Relaxed crystal structures

BaCu3Si2 (C2/m), relaxed in r2SCAN:
{"group": "C2/m", "cell": {"a": 15.539, "b": 4.059, "c": 7.306, "beta": 111.98}, "sites": [["Ba", "4i", 0.1587, 0, 0.0729], ["Cu", "4i", 0.0235, 0, 0.3548], ["Cu", "4i", 0.3125, 0, 0.5519], ["Cu", "4i", 0.4162, 0, 0.3657], ["Si", "4i", 0.1723, 0, 0.6186], ["Si", "4i", 0.4773, 0, 0.8076]]}

BaCu3Si2 (Cmcm), relaxed in r2SCAN:
{"group": "Cmcm", "cell": {"a": 10.694, "b": 7.646, "c": 5.004}, "sites": [["Ba", "4c", 0, 0.1534, 0.25], ["Cu", "4c", 0, 0.5946, 0.25], ["Cu", "8e", 0.295, 0, 0], ["Si", "8g", 0.1917, 0.7672, 0.25]]}

SrCu3Si2 (Cmcm), relaxed in r2SCAN:
{"group": "Cmcm", "cell": {"a": 10.359, "b": 7.55, "c": 4.985}, "sites": [["Sr", "4c", 0, 0.1652, 0.25], ["Cu", "4c", 0, 0.5919, 0.25], ["Cu", "8e", 0.2913, 0, 0], ["Si", "8g", 0.1869, 0.7697, 0.25]]}

BaCu3Si2 (Cmcm), relaxed in revTPSS:
{"group": "Cmcm", "cell": {"a": 10.534, "b": 7.609, "c": 4.973}, "sites": [["Ba", "4c", 0, 0.1533, 0.25], ["Cu", "4c", 0, 0.5882, 0.25], ["Cu", "8e", 0.2955, 0, 0], ["Si", "8g", 0.1912, 0.7684, 0.25]]}

BaCu3Si2 (C2/m), relaxed in revTPSS:
{"group": "C2/m", "cell": {"a": 15.364, "b": 4.02, "c": 7.261, "beta": 112.19}, "sites": [["Ba", "4i", 0.1601, 0, 0.0739], ["Cu", "4i", 0.0228, 0, 0.3547], ["Cu", "4i", 0.3138, 0, 0.5554], ["Cu", "4i", 0.4169, 0, 0.3657], ["Si", "4i", 0.1722, 0, 0.6211], ["Si", "4i", 0.4776, 0, 0.8123]]}

Cu5Si2 (Cmcm), relaxed in r2SCAN:
{"group": "Cmcm", "cell": {"a": 3.613, "b": 26.936, "c": 3.593}, "sites": [["Cu", "4c", 0, 0.034, 0.25], ["Cu", "4c", 0, 0.2499, 0.25], ["Cu", "4c", 0, 0.466, 0.25], ["Cu", "4c", 0, 0.6013, 0.25], ["Cu", "4c", 0, 0.818, 0.25], ["Si", "4c", 0, 0.6874, 0.25], ["Si", "4c", 0, 0.9049, 0.25]]}

Pd4Cu3Si (I4/mmm), relaxed in r2SCAN:
{"group": "I4/mmm", "cell": {"a": 4.057, "c": 12.816}, "sites": [["Pd", "8g", 0, 0.5, 0.1192], ["Cu", "2a", 0, 0, 0], ["Cu", "4e", 0, 0, 0.2486], ["Si", "2b", 0, 0, 0.5]]}

Cu5Si2 (C2/m), relaxed in r2SCAN:
{"group": "C2/m", "cell": {"a": 7.985, "b": 3.602, "c": 5.742, "beta": 97}, "sites": [["Cu", "2a", 0, 0, 0], ["Cu", "4i", 0.7126, 0, 0.1434], ["Cu", "4i", 0.1404, 0, 0.4292], ["Si", "4i", 0.4229, 0, 0.279]]}
